Relaxed structures from a DFT study of RuH adsorbed on Ru(0001)

They can include metastable forms and reference structures, such as a clean host or a free molecule. Learned potentials proposed many of the starting structures, and made any amorphous part.

A slab (HRu65), relaxed in rev-vdW-DF2 with the first 32 atoms held:
66
Lattice="10.8425 0 0 -5.4212 9.3898 0 0 0 22.5" pbc="T T F"
Ru 0 1.565 6
Ru 2.711 1.565 6
Ru 5.421 1.565 6
Ru 8.132 1.565 6
Ru -1.355 3.912 6
Ru 1.355 3.912 6
Ru 4.066 3.912 6
Ru 6.777 3.912 6
Ru -2.711 6.26 6
Ru 0 6.26 6
Ru 2.711 6.26 6
Ru 5.421 6.26 6
Ru -4.066 8.607 6
Ru -1.355 8.607 6
Ru 1.355 8.607 6
Ru 4.066 8.607 6
Ru 1.355 0.783 8.138
Ru 4.066 0.783 8.138
Ru 6.777 0.783 8.138
Ru 9.487 0.783 8.138
Ru 0 3.13 8.138
Ru 2.711 3.13 8.138
Ru 5.421 3.13 8.138
Ru 8.132 3.13 8.138
Ru -1.355 5.477 8.138
Ru 1.355 5.477 8.138
Ru 4.066 5.477 8.138
Ru 6.777 5.477 8.138
Ru -2.711 7.825 8.138
Ru 0 7.825 8.138
Ru 2.711 7.825 8.138
Ru 5.421 7.825 8.138
Ru 0.006 1.565 10.263
Ru 2.714 1.567 10.263
Ru 5.43 1.563 10.26
Ru 8.131 1.564 10.265
Ru -1.347 3.916 10.259
Ru 1.361 3.908 10.269
Ru 4.067 3.914 10.258
Ru 6.782 3.909 10.269
Ru -2.707 6.259 10.265
Ru 0.011 6.264 10.278
Ru 2.713 6.261 10.279
Ru 5.429 6.259 10.269
Ru -4.062 8.605 10.264
Ru -1.35 8.604 10.27
Ru 1.361 8.599 10.277
Ru 4.073 8.604 10.271
Ru 1.358 0.781 12.324
Ru 4.065 0.791 12.331
Ru 9.486 0.793 12.331
Ru -0.016 3.131 12.334
Ru 2.727 3.126 12.335
Ru -1.325 5.493 12.333
Ru 1.356 5.468 12.332
Ru 4.046 5.487 12.335
Ru -2.713 7.823 12.328
Ru -0.001 7.833 12.332
Ru 2.721 7.837 12.332
Ru 5.428 7.823 12.331
Ru 6.777 0.774 12.352
Ru 5.298 3.053 12.393
Ru 8.251 3.061 12.389
Ru 6.782 5.604 12.411
Ru 6.773 3.734 14.101
H 6.784 5.475 14.245

A slab (HRu65), relaxed in rev-vdW-DF2 with the first 32 atoms held:
66
Lattice="10.8425 0 0 -5.4212 9.3898 0 0 0 22.5" pbc="T T F"
Ru 0 1.565 6
Ru 2.711 1.565 6
Ru 5.421 1.565 6
Ru 8.132 1.565 6
Ru -1.355 3.912 6
Ru 1.355 3.912 6
Ru 4.066 3.912 6
Ru 6.777 3.912 6
Ru -2.711 6.26 6
Ru 0 6.26 6
Ru 2.711 6.26 6
Ru 5.421 6.26 6
Ru -4.066 8.607 6
Ru -1.355 8.607 6
Ru 1.355 8.607 6
Ru 4.066 8.607 6
Ru 1.355 0.783 8.138
Ru 4.066 0.783 8.138
Ru 6.777 0.783 8.138
Ru 9.487 0.783 8.138
Ru 0 3.13 8.138
Ru 2.711 3.13 8.138
Ru 5.421 3.13 8.138
Ru 8.132 3.13 8.138
Ru -1.355 5.477 8.138
Ru 1.355 5.477 8.138
Ru 4.066 5.477 8.138
Ru 6.777 5.477 8.138
Ru -2.711 7.825 8.138
Ru 0 7.825 8.138
Ru 2.711 7.825 8.138
Ru 5.421 7.825 8.138
Ru 0.011 1.566 10.278
Ru 2.711 1.565 10.279
Ru 5.425 1.563 10.263
Ru 8.137 1.563 10.261
Ru -1.348 3.908 10.264
Ru 1.36 3.902 10.278
Ru 4.072 3.908 10.266
Ru 6.779 3.909 10.266
Ru -2.706 6.259 10.266
Ru 0.005 6.257 10.261
Ru 2.711 6.258 10.264
Ru 5.424 6.258 10.265
Ru -4.059 8.604 10.266
Ru -1.352 8.605 10.263
Ru 1.361 8.604 10.277
Ru 4.068 8.608 10.265
Ru 1.357 0.773 12.332
Ru 4.059 0.787 12.341
Ru 9.503 0.795 12.34
Ru -0.001 3.131 12.334
Ru 2.719 3.133 12.332
Ru 5.426 3.13 12.336
Ru 8.13 3.134 12.332
Ru -1.36 5.476 12.332
Ru 1.352 5.457 12.34
Ru 4.065 5.48 12.333
Ru 6.779 5.476 12.324
Ru -2.708 7.821 12.336
Ru 5.419 7.824 12.334
Ru 6.782 0.919 12.388
Ru -0.115 7.752 12.388
Ru 2.823 7.76 12.391
Ru 1.366 8.6 14.06
H 1.449 8.548 15.721

A slab (HRu65), relaxed in rev-vdW-DF2 with the first 32 atoms held:
66
Lattice="10.8425 0 0 -5.4212 9.3898 0 0 0 22.5" pbc="T T F"
Ru 0 1.565 6
Ru 2.711 1.565 6
Ru 5.421 1.565 6
Ru 8.132 1.565 6
Ru -1.355 3.912 6
Ru 1.355 3.912 6
Ru 4.066 3.912 6
Ru 6.777 3.912 6
Ru -2.711 6.26 6
Ru 0 6.26 6
Ru 2.711 6.26 6
Ru 5.421 6.26 6
Ru -4.066 8.607 6
Ru -1.355 8.607 6
Ru 1.355 8.607 6
Ru 4.066 8.607 6
Ru 1.355 0.783 8.138
Ru 4.066 0.783 8.138
Ru 6.777 0.783 8.138
Ru 9.487 0.783 8.138
Ru 0 3.13 8.138
Ru 2.711 3.13 8.138
Ru 5.421 3.13 8.138
Ru 8.132 3.13 8.138
Ru -1.355 5.477 8.138
Ru 1.355 5.477 8.138
Ru 4.066 5.477 8.138
Ru 6.777 5.477 8.138
Ru -2.711 7.825 8.138
Ru 0 7.825 8.138
Ru 2.711 7.825 8.138
Ru 5.421 7.825 8.138
Ru 0.007 1.562 10.268
Ru 2.712 1.56 10.263
Ru 5.428 1.559 10.266
Ru 8.135 1.558 10.279
Ru -1.358 3.907 10.263
Ru 1.361 3.909 10.262
Ru 4.068 3.913 10.261
Ru 6.783 3.908 10.264
Ru -2.707 6.261 10.269
Ru 0.006 6.264 10.262
Ru 2.719 6.256 10.27
Ru 5.419 6.259 10.26
Ru -4.062 8.606 10.258
Ru -1.353 8.6 10.261
Ru 1.367 8.611 10.277
Ru 4.067 8.607 10.278
Ru 1.369 0.769 12.334
Ru 4.056 0.774 12.329
Ru 6.772 0.783 12.332
Ru 9.499 0.791 12.331
Ru -0.001 3.139 12.332
Ru 2.715 3.125 12.322
Ru 5.412 3.129 12.326
Ru 1.352 5.475 12.332
Ru 4.079 5.47 12.332
Ru 0.015 7.836 12.345
Ru 2.711 7.812 12.331
Ru 5.415 7.831 12.333
Ru 8.127 3.104 12.361
Ru -1.208 5.413 12.382
Ru 6.655 5.406 12.401
Ru -2.709 7.957 12.401
H 7.423 4.601 13.828
Ru -2.577 6.28 14.081

A slab (HRu65), relaxed in rev-vdW-DF2 with the first 32 atoms held:
66
Lattice="10.8425 0 0 -5.4212 9.3898 0 0 0 22.5" pbc="T T F"
Ru 0 1.565 6
Ru 2.711 1.565 6
Ru 5.421 1.565 6
Ru 8.132 1.565 6
Ru -1.355 3.912 6
Ru 1.355 3.912 6
Ru 4.066 3.912 6
Ru 6.777 3.912 6
Ru -2.711 6.26 6
Ru 0 6.26 6
Ru 2.711 6.26 6
Ru 5.421 6.26 6
Ru -4.066 8.607 6
Ru -1.355 8.607 6
Ru 1.355 8.607 6
Ru 4.066 8.607 6
Ru 1.355 0.783 8.138
Ru 4.066 0.783 8.138
Ru 6.777 0.783 8.138
Ru 9.487 0.783 8.138
Ru 0 3.13 8.138
Ru 2.711 3.13 8.138
Ru 5.421 3.13 8.138
Ru 8.132 3.13 8.138
Ru -1.355 5.477 8.138
Ru 1.355 5.477 8.138
Ru 4.066 5.477 8.138
Ru 6.777 5.477 8.138
Ru -2.711 7.825 8.138
Ru 0 7.825 8.138
Ru 2.711 7.825 8.138
Ru 5.421 7.825 8.138
Ru -2.721 6.267 10.238
Ru 2.735 6.269 10.234
Ru 0.004 1.563 10.264
Ru 2.713 1.558 10.272
Ru 5.427 1.559 10.271
Ru 8.141 1.559 10.269
Ru -1.35 3.915 10.268
Ru 1.357 3.918 10.272
Ru 4.071 3.911 10.272
Ru 6.78 3.911 10.273
Ru 0.007 6.246 10.264
Ru 5.428 6.253 10.268
Ru -4.064 8.61 10.277
Ru -1.345 8.595 10.276
Ru 1.353 8.595 10.272
Ru 4.074 8.613 10.278
Ru 1.358 0.789 12.326
Ru 4.076 0.766 12.332
Ru 6.771 0.765 12.33
Ru 9.493 0.792 12.328
Ru 2.736 3.114 12.335
Ru 5.423 3.12 12.327
Ru 8.101 3.108 12.339
Ru 4.048 5.474 12.329
Ru 6.801 5.478 12.331
Ru -2.711 7.816 12.326
Ru 2.713 7.813 12.323
Ru 5.42 7.813 12.33
Ru -1.478 5.46 12.396
Ru 1.486 5.472 12.402
Ru 0.002 7.845 12.361
Ru -0.006 3.078 12.46
Ru 0.01 5.12 14.181
H 0.016 3.385 14.3
